Relaxed structures: F-43m ZnTe(110) on P-4m2 InGaSb2(112) [zincblende (110)]

2 cells of ZnTe(110) on 1 of InGaSb2(112), with [001] along [1-10]; the film is strained by +4.1% and +3.3% in the plane and −2.1% along its normal. The learned potential PET-MAD placed the film on the substrate, for up to three pairs of terminations. DFT then relaxed up to 6 Å on each side of the interface, with the rest of the substrate held and the rest of the film rigid, and the same atoms of each slab alone.

The strained slab of F-43m ZnTe(110) alone (18 Te and 18 Zn atoms), relaxed in r2SCAN+rVV10:
36
Lattice="6.2857 0 0 0 8.9621 0 0 0 30.24" pbc="T T F"
Te 1.413 4.42 6.58
Te 1.412 8.902 6.579
Zn 2.593 2.179 7.262
Zn 2.593 6.66 7.262
Te 4.692 2.182 8.814
Zn 6.205 4.42 8.753
Te 4.692 6.66 8.813
Zn 6.202 8.9 8.753
Zn 3.05 2.17 10.928
Te 1.528 4.412 10.899
Zn 3.05 6.651 10.927
Te 1.529 8.893 10.899
Te 4.686 2.166 13.012
Zn 6.206 4.405 13.013
Te 4.686 6.647 13.012
Zn 6.206 8.886 13.013
Zn 3.063 2.164 15.12
Te 1.544 4.406 15.119
Zn 3.063 6.646 15.12
Te 1.544 8.887 15.119
Te 4.686 2.166 17.226
Zn 6.206 4.405 17.227
Te 4.686 6.647 17.226
Zn 6.206 8.886 17.227
Zn 3.053 2.171 19.312
Te 1.532 4.412 19.341
Zn 3.053 6.652 19.312
Te 1.532 8.893 19.341
Te 4.69 2.179 21.429
Te 4.69 6.66 21.429
Zn 6.201 4.419 21.487
Zn 6.201 8.9 21.487
Zn 2.59 2.179 22.978
Zn 2.59 6.66 22.978
Te 1.406 4.421 23.661
Te 1.406 8.902 23.661
